Relaxed surfaces of Mo3V2H (I-4m2)

Miller indices refer to the conventional cell with roughly a = 3.1 Å, c = 15.7 Å. A slab's termination, or an adsorbate's site, needn't be the most stable one. Unless it was free, the lattice is the bulk crystal's, which may come from another functional.

A (001) slab (4 H, 12 Mo and 8 V atoms), relaxed in PBEsol:
24
Lattice="4.3805 0 0 0 4.3805 0 0 0 30.057" pbc="T T F"
H 1.095 1.095 6.948
V 2.028 0.162 8.175
V 0.162 2.028 8.175
Mo 0.002 0.002 9.587
Mo 2.188 2.188 9.587
Mo 2.19 0 11.158
Mo 0 2.19 11.158
Mo 0.004 0.004 12.735
Mo 2.187 2.187 12.735
V 2.186 0.004 14.21
V 0.004 2.186 14.21
H 3.285 1.095 15.029
H 1.095 3.285 15.029
V 2.194 2.194 15.847
V 4.376 4.376 15.847
Mo 4.377 2.194 17.322
Mo 2.194 4.377 17.322
Mo 0 0 18.899
Mo 2.19 2.19 18.899
Mo 4.378 2.193 20.47
Mo 2.193 4.378 20.47
V 2.352 2.352 21.882
V 4.218 4.218 21.882
H 3.285 3.285 23.109

A (001) slab (2 H, 6 Mo and 4 V atoms), relaxed in PBEsol with the first 5 atoms held:
12
Lattice="3.0975 0 0 0 3.0975 0 0 0 29.2408" pbc="T T F"
Mo 0 0 12.725
V 1.549 1.549 14.212
H 1.549 0 15.029
V 0 0 15.845
Mo 1.549 1.549 17.332
H 0 1.549 7.219
V 1.549 1.549 8.165
Mo 0 0 9.587
Mo 1.549 1.549 11.141
Mo 0 0 18.903
Mo 1.549 1.549 20.507
V 0 0 21.82

A (105) slab (5 H, 15 Mo and 10 V atoms), relaxed in PBEsol with the first 12 atoms held:
30
Lattice="3.0975 0 0 -1.5488 10.9476 0 0 0 23.9155" pbc="T T F"
H 1.549 0.544 10.057
V 1.549 0.026 11.729
Mo 0 2.172 11.686
Mo 1.549 4.375 11.699
Mo 0 6.577 11.712
V 1.549 8.724 11.669
H 0 9.301 12.246
Mo 1.549 2.184 13.889
Mo 0 4.386 13.902
V 1.549 6.533 13.859
V 0 8.782 13.919
Mo 1.549 10.929 13.876
H 1.549 2.733 6.523
Mo 1.549 0 7.383
Mo 0 6.554 7.391
Mo 1.549 8.781 7.395
V 0 2.152 7.475
V 1.549 4.364 7.471
V 1.549 2.199 9.515
Mo 0 4.348 9.49
Mo 1.549 6.572 9.499
Mo 0 8.784 9.514
V 1.549 10.921 9.469
H 0 7.102 14.38
Mo 0 2.138 15.994
V 1.548 4.417 15.981
V 0 6.573 16.01
Mo 1.549 8.734 15.962
Mo 0 10.904 16.027
H 0 4.972 16.963

A (103) slab (5 H, 15 Mo and 10 V atoms), relaxed in PBEsol with the first 11 atoms held:
30
Lattice="3.0975 0 0 -1.5488 9.0262 0 0 0 27.3365" pbc="T T F"
H 1.549 0.128 11.416
Mo 0 6.383 11.558
Mo 1.549 4.243 12.08
Mo 0 2.103 12.601
V 1.549 0.031 13.164
V 1.549 6.86 13.651
H 0 7.56 14.071
Mo 0 4.788 14.214
Mo 1.549 2.648 14.735
Mo 0 0.508 15.257
V 0 7.463 15.819
H 1.548 1.357 7.437
Mo 0 5.064 7.461
V 1.548 3.193 7.981
V -0.001 1.062 8.523
Mo -0.001 8.012 8.894
Mo 1.549 5.846 9.376
Mo 0 3.672 9.986
V 1.548 1.595 10.495
V 1.549 8.447 10.963
V 1.548 5.286 16.319
H 0 5.987 16.785
Mo 0 3.204 16.874
Mo 1.549 1.065 17.375
Mo 1.549 7.912 17.939
V 0 5.805 18.493
V 1.549 3.723 18.874
Mo 0 1.523 19.479
H 0 4.398 19.75
Mo 0 8.604 19.893

A (110) slab (10 H, 30 Mo and 20 V atoms), relaxed in PBEsol with the first 14 atoms held:
60
Lattice="8.0425 0 0 2.386 8.4299 0 0 0 25.5313" pbc="T T F"
H 4.618 2.107 11.671
H 5.811 6.322 11.671
Mo 6.536 0.427 12.766
V 3.534 1.276 12.766
Mo 0.596 2.107 12.766
V 5.701 2.939 12.766
Mo 2.7 3.788 12.766
Mo 7.729 4.641 12.766
V 4.727 5.491 12.766
Mo 1.789 6.322 12.766
V 6.894 7.154 12.766
Mo 3.893 8.003 12.766
H 4.021 0 13.861
H 5.214 4.215 13.861
H 5.256 7.011 7.446
Mo 2.702 3.8 8.449
Mo 3.902 8.018 8.432
Mo 6.545 0.426 8.457
V 3.573 1.405 8.497
Mo 8.636 2.108 8.451
V 5.669 2.847 8.488
Mo 7.725 4.637 8.453
V 4.774 5.555 8.49
Mo 9.83 6.317 8.463
V 6.878 7.049 8.471
H 6.411 8.425 9.423
H 5.216 4.201 9.467
Mo 8.042 0.005 10.568
V 5.093 0.826 10.571
Mo 2.103 1.691 10.567
Mo 7.128 2.526 10.572
V 4.134 3.385 10.583
Mo 1.194 4.216 10.562
V 6.292 5.044 10.578
Mo 3.302 5.905 10.567
Mo 8.326 6.74 10.577
V 5.333 7.604 10.572
V 6.296 5.05 14.949
Mo 0.002 0.003 14.963
V 5.1 0.84 14.959
Mo 2.101 1.673 14.956
Mo 7.138 2.543 14.966
V 4.139 3.373 14.962
Mo 1.194 4.216 14.969
Mo 3.293 5.888 14.958
Mo 8.325 6.758 14.964
V 5.326 7.592 14.953
H 4.613 2.103 16.107
H 5.805 6.315 16.066
V 5.729 3.072 17.035
V 4.701 5.404 17.043
V 6.898 7.229 17.041
Mo 6.541 0.444 17.1
V 3.499 1.171 17.059
Mo 0.607 2.106 17.075
Mo 2.707 3.79 17.079
Mo 7.73 4.653 17.084
Mo 9.824 6.318 17.072
Mo 3.879 7.998 17.075
H 4.859 0.293 18.085

A (107) slab (6 H, 18 Mo and 12 V atoms), relaxed in PBEsol with the first 14 atoms held:
36
Lattice="3.0975 0 0 -1.5488 13.3198 0 0 0 24.9485" pbc="T T F"
V 0 13.287 10.46
V 0 2.176 10.889
H 0 0.441 11.125
Mo 1.549 4.3 11.2
Mo 0 6.471 11.574
Mo 1.549 8.641 11.949
V 0 10.766 12.26
V 1.549 12.975 12.689
H 1.549 11.24 12.924
Mo 1.549 1.779 12.999
Mo 0 3.95 13.374
Mo 1.549 6.12 13.749
V 0 8.244 14.059
V 1.549 10.453 14.488
H 0 5.324 7.366
V 0 7.105 7.595
Mo 1.548 9.33 7.725
H 0 3.014 7.949
Mo 0 11.533 8.062
Mo 0 0.349 8.389
V 1.549 2.423 8.861
V 0.001 4.586 8.997
Mo 1.549 6.792 9.445
Mo 0 9.023 9.779
Mo 1.549 11.197 10.158
H 1.549 8.723 14.65
Mo 0 12.556 14.791
Mo 0 1.404 15.132
Mo 1.548 3.603 15.578
V 0 5.857 15.874
V 1.549 7.969 16.19
Mo 0 10.069 16.525
H 1.549 6.278 16.91
Mo 1.548 12.19 16.898
Mo 1.549 1.06 17.255
V 0 3.03 17.48

A (114) slab (12 H, 36 Mo and 24 V atoms), relaxed in PBEsol:
72
Lattice="4.3805 0 0 0 17.7847 0 0 0 26.0164" pbc="T T F"
H 3.533 4.558 7.693
Mo 2.188 6.479 7.727
Mo 4.332 15.329 7.733
H 4.264 11.349 7.941
H 1.953 2.433 7.958
V 4.332 2.69 8.214
V 2.146 11.564 8.206
Mo 4.356 7.807 8.347
Mo 2.143 16.678 8.349
V 2.139 4.046 8.8
V 4.329 12.96 8.806
Mo 2.155 9.202 9.05
Mo 4.337 0.291 9.055
Mo 4.352 5.333 9.343
Mo 2.142 14.236 9.37
V 4.3 10.54 9.649
V 2.11 1.635 9.651
Mo 2.154 6.741 10.138
Mo 4.33 15.627 10.147
V 4.361 2.961 10.523
V 2.171 11.856 10.515
Mo 4.339 8.101 10.893
Mo 2.138 16.986 10.895
H 0.992 10.638 11.047
H 3.174 1.743 11.055
Mo 2.14 4.288 11.286
Mo 4.331 13.183 11.286
V 4.325 0.508 11.624
V 2.14 9.403 11.624
Mo 4.338 5.656 12.048
Mo 2.141 14.549 12.05
V 4.331 10.795 12.445
V 2.14 1.9 12.454
Mo 2.146 7.033 12.832
Mo 4.332 15.926 12.838
H 1.017 0.664 13.006
H 3.207 9.568 13.011
Mo 4.337 3.199 13.185
Mo 2.142 12.091 13.178
V 4.33 8.332 13.562
V 2.141 17.222 13.571
Mo 2.147 4.576 13.968
Mo 4.331 13.468 13.966
V 4.33 0.829 14.393
V 2.135 9.724 14.392
Mo 4.331 5.944 14.73
Mo 2.141 14.834 14.731
H 0.983 8.488 14.962
H 3.182 17.379 14.97
Mo 2.149 2.131 15.124
Mo 4.329 11.031 15.121
V 2.171 7.271 15.493
V 4.362 16.16 15.501
Mo 4.345 3.491 15.879
Mo 2.14 12.39 15.87
V 4.301 8.596 16.365
V 2.11 17.477 16.368
Mo 4.332 13.78 16.646
Mo 2.161 4.899 16.673
Mo 4.345 1.03 16.967
Mo 2.147 9.941 16.961
V 4.329 6.186 17.217
V 2.139 15.057 17.21
Mo 2.166 2.425 17.669
Mo 4.333 11.339 17.667
V 2.142 7.542 17.803
V 4.337 16.452 17.811
H 4.144 7.799 18.059
H 2.074 16.667 18.075
Mo 4.379 3.753 18.289
H 1.342 5.674 18.324
Mo 2.142 12.688 18.283

A (118) slab (16 H, 48 Mo and 32 V atoms), relaxed in PBEsol:
96
Lattice="4.3805 0 0 0 23.3787 0 0 0 26.1799" pbc="T T F"
H 1.964 1.658 7.486
H 4.219 13.375 7.479
V 4.36 1.842 7.811
V 2.174 13.554 7.796
H 3.373 4.082 7.909
Mo 2.161 11.105 7.936
Mo 4.347 22.763 7.943
Mo 2.148 8.44 8.172
Mo 4.337 20.108 8.183
Mo 2.187 5.733 8.418
Mo 4.345 17.398 8.423
V 2.145 2.976 8.758
V 4.348 14.68 8.775
V 2.125 0.404 8.918
V 4.32 12.108 8.916
Mo 4.343 9.463 9.176
Mo 2.147 21.129 9.182
Mo 4.347 6.78 9.427
Mo 2.148 18.447 9.433
Mo 4.36 4.042 9.651
Mo 2.16 15.742 9.68
V 0.003 1.437 10.087
V 2.199 13.139 10.076
H 3.215 0.145 10.27
V 2.151 10.478 10.285
H 1.034 11.847 10.263
V 4.332 22.153 10.29
Mo 2.148 7.854 10.598
Mo 4.334 19.527 10.607
Mo 2.154 5.154 10.856
Mo 4.346 16.837 10.865
Mo 2.15 2.456 11.197
Mo 4.349 14.151 11.197
V 4.336 11.498 11.549
V 2.138 23.181 11.559
V 4.333 8.801 11.735
H 3.221 10.156 11.653
V 2.143 20.485 11.743
H 1.028 21.835 11.653
Mo 4.339 6.175 12.052
Mo 2.15 17.861 12.06
Mo 4.344 3.497 12.346
Mo 2.155 15.186 12.353
Mo 4.343 0.801 12.659
Mo 2.156 12.493 12.65
V 2.141 9.87 12.983
V 4.333 21.553 12.99
H 1.034 8.507 13.086
H 3.224 20.193 13.094
V 2.142 7.147 13.19
V 4.331 18.83 13.197
Mo 2.152 4.52 13.521
Mo 4.346 16.207 13.53
Mo 2.154 1.824 13.834
Mo 4.345 13.514 13.827
Mo 4.34 10.839 14.12
Mo 2.149 22.525 14.128
V 4.334 8.215 14.437
V 2.143 19.899 14.445
H 3.218 6.864 14.527
H 1.031 18.544 14.527
V 4.329 5.519 14.62
V 2.145 17.202 14.63
Mo 4.34 2.865 14.983
Mo 2.159 14.549 14.983
Mo 4.344 0.167 15.324
Mo 2.155 11.863 15.315
Mo 2.144 9.173 15.573
Mo 4.338 20.846 15.582
H 1.024 5.177 15.91
V 2.142 6.547 15.89
H 3.225 16.853 15.917
V 4.341 18.222 15.895
V 2.193 3.885 16.093
V 0.009 15.561 16.104
Mo 2.17 1.279 16.529
Mo 4.351 12.958 16.5
Mo 4.338 10.253 16.747
Mo 2.157 21.92 16.752
Mo 4.337 7.571 16.998
Mo 2.153 19.237 17.004
V 4.315 4.917 17.262
V 2.13 16.592 17.264
V 4.335 2.346 17.422
V 2.158 14.02 17.405
Mo 2.155 11.302 17.756
Mo 4.378 22.967 17.762
Mo 2.147 8.592 17.997
Mo 4.338 20.26 18.008
Mo 2.157 5.937 18.237
Mo 4.352 17.595 18.244
H 1.183 1.239 18.271
V 2.17 3.479 18.369
V 4.364 15.146 18.384
H 4.154 3.664 18.694
H 2.029 15.325 18.701

A (215) slab (9 H, 27 Mo and 18 V atoms), relaxed in PBEsol with the first 18 atoms held:
54
Lattice="6.9262 0 0 -3.4631 8.4781 0 0 0 25.0287" pbc="T T F"
H 3.463 6.361 11.083
Mo 0.693 0.551 11.407
Mo 2.77 2.263 11.399
Mo 4.848 3.976 11.392
V 0 5.616 11.417
V 2.078 7.389 11.382
H 0.693 6.927 12.348
V -0.693 7.955 12.646
Mo 4.848 1.117 12.671
Mo 0 2.829 12.664
Mo 2.078 4.542 12.656
V 4.156 6.182 12.681
H -2.078 7.493 13.612
V 0 0.043 13.911
Mo 2.078 1.683 13.936
Mo 4.156 3.395 13.928
Mo -0.693 5.108 13.921
V 1.385 6.748 13.945
H -1.827 5.439 7.268
H 1.597 5.688 7.306
Mo 4.081 0.507 7.779
Mo -0.74 2.23 7.764
Mo -1.427 7.269 7.813
V 1.31 3.946 7.865
V 3.367 5.607 7.877
V -1.422 4.432 8.843
Mo 1.356 1.134 8.859
Mo 3.412 2.839 8.86
V 0.724 6.22 8.889
Mo 2.762 7.882 8.871
H -0.673 5.723 9.819
Mo 5.548 1.706 10.115
Mo 0.695 3.426 10.131
V 2.76 5.086 10.116
V -2.047 6.825 10.102
Mo 0.019 8.464 10.13
H 2.085 8.057 14.86
V 4.151 0.582 15.172
Mo -0.701 2.238 15.204
Mo 1.374 3.954 15.217
Mo 3.447 5.673 15.203
V -1.404 7.305 15.226
H 2.698 0.278 16.043
V 2.791 7.931 16.446
V 1.308 1.207 16.47
Mo 3.486 2.841 16.481
Mo -1.355 4.531 16.488
Mo 0.704 6.266 16.453
V 3.572 0.011 17.497
V 5.63 1.688 17.477
Mo -2.035 6.902 17.529
Mo 0.716 3.44 17.57
Mo 2.834 5.175 17.551
H 0.251 0.286 17.805

A (116) slab (7 H, 21 Mo and 14 V atoms), relaxed in PBEsol with the first 15 atoms held:
42
Lattice="4.3805 0 0 0 10.1519 0 0 0 25.9607" pbc="T T F"
V 2.19 0.91 10.936
Mo 0 4.705 11.285
Mo 2.19 8.51 11.643
V 0 2.154 11.992
H 3.285 0.823 12.299
Mo 2.19 5.899 12.299
V 0 9.644 12.605
Mo 2.19 3.287 12.955
Mo 0 7.093 13.312
V 2.19 0.736 13.662
Mo 0 4.481 13.968
H 1.095 9.557 13.968
V 2.19 8.226 14.275
Mo 0 1.87 14.624
Mo 2.19 5.675 14.982
Mo 0.012 0.039 7.548
H 4.171 3.507 7.664
H 1.319 5.76 7.807
V 2.183 3.719 7.997
Mo 0.038 7.591 8.087
Mo 2.204 1.141 8.425
V 4.362 4.943 8.796
Mo 2.204 8.709 8.959
V 4.34 2.424 9.184
Mo 2.202 6.084 9.558
Mo 0.004 9.951 9.978
V 2.213 3.551 10.297
H 1.037 2.23 10.576
Mo 0.003 7.334 10.604
V 0.002 9.461 15.368
H 3.271 8.117 15.607
Mo 2.193 3.062 15.657
V 0.043 6.846 15.954
Mo 2.192 0.412 16.362
Mo 0.006 4.31 16.703
V 2.164 8.004 16.956
Mo 4.378 1.667 17.236
V 2.198 5.482 17.449
Mo 0.01 9.196 17.794
Mo 2.2 2.88 18.071
V 0.009 6.745 18.243
H 2.147 6.961 18.547

A (112) slab (5 H, 15 Mo and 10 V atoms), relaxed in PBEsol:
30
Lattice="4.3805 0 0 0 8.0425 0 0 0 24.6728" pbc="T T F"
V 4.362 3.894 7.595
Mo 2.214 5.391 7.836
H 2.995 2.159 7.925
Mo 0.029 6.87 8.22
Mo 2.217 0.364 8.579
V 0 1.769 9.061
V 2.257 3.311 9.308
Mo 0.02 4.734 9.805
Mo 2.211 6.252 10.218
H 1.164 2.324 10.26
Mo 0.023 7.767 10.638
V 2.203 1.127 11.032
V 0.018 2.69 11.523
Mo 2.214 4.141 11.892
H 3.258 1.635 12.336
Mo 0.02 5.657 12.336
Mo 2.214 7.172 12.781
V 0.018 0.581 13.15
V 2.203 2.144 13.64
Mo 0.023 3.546 14.035
H 1.164 0.947 14.413
Mo 2.211 5.061 14.455
Mo 0.02 6.579 14.868
V 2.257 8.002 15.365
V 0 1.502 15.612
Mo 2.217 2.907 16.094
Mo 0.029 4.443 16.453
H 2.995 1.111 16.748
Mo 2.214 5.923 16.837
V 4.362 7.419 17.078

A (1 1 10) slab (9 H, 27 Mo and 18 V atoms), relaxed in PBEsol:
54
Lattice="4.3805 0 0 0 13.4096 0 0 0 24.7611" pbc="T T F"
H 3.223 2.962 7.019
H 1.825 1.31 7.333
Mo 4.36 7.129 7.482
Mo 4.35 9.829 7.495
Mo 4.364 12.48 7.53
V 4.341 1.611 7.599
V 4.325 4.381 7.565
V 2.151 0.003 8.597
V 2.157 2.634 8.574
Mo 2.167 5.337 8.585
Mo 2.163 8.054 8.566
Mo 2.162 10.744 8.598
Mo 4.368 3.571 9.825
Mo 4.362 6.289 9.837
V 4.351 11.656 9.795
V 0.028 0.932 9.863
Mo 4.348 8.999 9.854
H 3.238 13.033 9.925
Mo 2.178 1.794 11.091
Mo 2.176 4.48 11.114
Mo 2.166 7.176 11.119
V 2.159 9.827 11.07
H 1.047 11.188 11.117
V 2.159 12.537 11.164
V 4.35 8.017 12.349
Mo 4.368 2.677 12.381
Mo 4.364 5.37 12.399
H 3.239 9.382 12.381
V 4.35 10.747 12.412
Mo 4.364 13.393 12.362
Mo 2.176 0.874 13.647
V 2.159 6.227 13.597
H 1.047 7.575 13.644
Mo 2.166 11.588 13.642
Mo 2.178 3.56 13.67
V 2.159 8.936 13.692
H 3.238 5.731 14.837
Mo 4.368 1.783 14.936
V 0.028 4.422 14.898
Mo 4.348 9.765 14.907
Mo 4.362 12.475 14.924
V 4.351 7.107 14.966
Mo 2.167 0.017 16.176
V 2.157 2.72 16.187
V 2.151 5.352 16.165
Mo 2.162 8.02 16.163
Mo 2.163 10.71 16.195
V 4.325 0.973 17.196
V 4.341 3.743 17.162
Mo 4.364 6.284 17.231
Mo 4.35 8.934 17.266
Mo 4.36 11.634 17.279
H 1.825 4.044 17.428
H 3.223 2.392 17.742

A (102) slab (8 H, 24 Mo and 16 V atoms), relaxed in PBEsol with the first 19 atoms held:
48
Lattice="3.0975 0 0 0 16.6708 0 0 0 25.7794" pbc="T T F"
Mo 0 3.428 10.718
V 1.549 8.292 10.997
H 0 9.05 11.3
Mo 0 13.218 11.3
V 1.549 1.472 11.604
Mo 0 6.336 11.882
Mo 1.549 11.188 12.156
V 0 16.052 12.435
H 1.549 0.139 12.738
Mo 1.549 4.307 12.738
V 0 9.232 13.041
Mo 1.549 14.096 13.32
Mo 0 2.277 13.594
V 1.549 7.141 13.873
H 0 7.899 14.176
Mo 0 12.067 14.176
V 1.549 0.321 14.479
Mo 0 5.185 14.758
Mo 1.549 10.037 15.032
H 0 8.78 7.469
V 0 11.406 7.616
Mo 1.549 16.32 7.747
Mo 0 4.477 7.982
V 1.549 9.507 8.324
Mo 0 14.461 8.411
V 1.549 2.735 8.682
Mo 0 7.53 8.997
Mo 1.549 12.323 9.256
V 0 0.542 9.562
Mo 1.549 5.485 9.83
H 1.549 1.385 9.853
V 0 10.366 10.184
Mo 1.549 15.245 10.455
V 0 14.91 15.286
Mo 1.549 3.162 15.589
H 1.549 15.672 15.635
V 0 8.036 15.944
Mo 1.549 12.926 16.211
Mo 0 1.113 16.493
V 1.549 5.993 16.708
Mo 0 10.839 17.07
V 1.549 15.759 17.356
H 0 6.921 17.489
Mo 0 3.975 17.599
Mo 1.549 8.947 17.708
V 0 13.961 17.958
Mo 1.549 2.108 18.312
H 1.549 14.689 18.86
